Relaxed structures: Pd(001) on Sr-ended SrHfO3(010) (orthorhombic perovskite structure)

The metal film is strained to fit the substrate, and the learned potential PET-MAD placed it. DFT then relaxed the substrate's upper half and the film's two nearest planes, with the rest of the film rigid.

The substrate's slab alone (8 Hf, 24 O and 8 Sr atoms), relaxed in r2SCAN+rVV10:
40
Lattice="5.7537 5.781 0 -5.7537 5.781 0 0 0 25.6954" pbc="T T F"
O 1.328 4.439 5.5
O -4.205 7.33 5.503
O 1.549 7.33 5.503
O 1.328 10.22 5.5
Hf 0.057 2.867 5.801
Hf -2.933 5.758 5.801
Hf 2.821 5.758 5.801
Hf 0.057 8.648 5.801
O -1.362 1.368 6.042
O -1.515 4.258 6.043
O 4.238 4.258 6.043
O -1.362 7.149 6.042
O 0.405 2.977 7.725
Sr -0.032 5.629 7.725
O -3.282 5.868 7.725
O 2.471 5.868 7.725
Sr -2.844 8.519 7.725
Sr 2.909 8.519 7.725
O 0.405 8.758 7.725
Sr -0.032 11.41 7.725
O -1.185 1.202 9.551
O -1.688 4.093 9.552
O 4.065 4.093 9.552
O -1.185 6.984 9.551
Hf 0.018 2.92 9.819
Hf -2.892 5.809 9.819
Hf 2.862 5.809 9.819
Hf 0.018 8.701 9.819
O 1.714 1.733 10.037
O -4.587 4.623 10.038
O 1.167 4.623 10.038
O 1.714 7.514 10.037
Sr -0.117 0.222 11.659
Sr -2.758 3.112 11.659
Sr 2.996 3.112 11.659
Sr -0.117 6.003 11.659
O -0.337 2.755 11.81
O -2.534 5.645 11.81
O 3.22 5.645 11.81
O -0.337 8.536 11.81

The strained film alone (36 Pd atoms), relaxed in r2SCAN+rVV10:
36
Lattice="5.7537 5.781 0 -5.7537 5.781 0 0 0 25.6954" pbc="T T F"
Pd 0.138 2.258 13.931
Pd -1.779 4.185 13.931
Pd 2.056 4.185 13.931
Pd -3.697 6.112 13.931
Pd 0.139 6.112 13.931
Pd 3.974 6.112 13.931
Pd -1.779 8.039 13.931
Pd 2.056 8.039 13.931
Pd 0.139 9.966 13.931
Pd 0.139 0.331 15.886
Pd -1.779 2.258 15.886
Pd 2.057 2.258 15.886
Pd -3.697 4.185 15.886
Pd 0.139 4.185 15.886
Pd 3.975 4.185 15.886
Pd -1.779 6.112 15.886
Pd 2.057 6.112 15.886
Pd 0.139 8.039 15.886
Pd 0.141 2.259 17.858
Pd -1.777 4.186 17.858
Pd 2.059 4.186 17.858
Pd -3.695 6.114 17.858
Pd 0.141 6.114 17.858
Pd 3.977 6.114 17.858
Pd -1.777 8.04 17.858
Pd 2.059 8.04 17.858
Pd 0.141 9.967 17.858
Pd 0.141 0.332 19.804
Pd -1.777 2.259 19.804
Pd 2.059 2.259 19.804
Pd -3.695 4.186 19.804
Pd 0.141 4.186 19.804
Pd 3.976 4.186 19.804
Pd -1.777 6.114 19.804
Pd 2.059 6.114 19.804
Pd 0.141 8.04 19.804
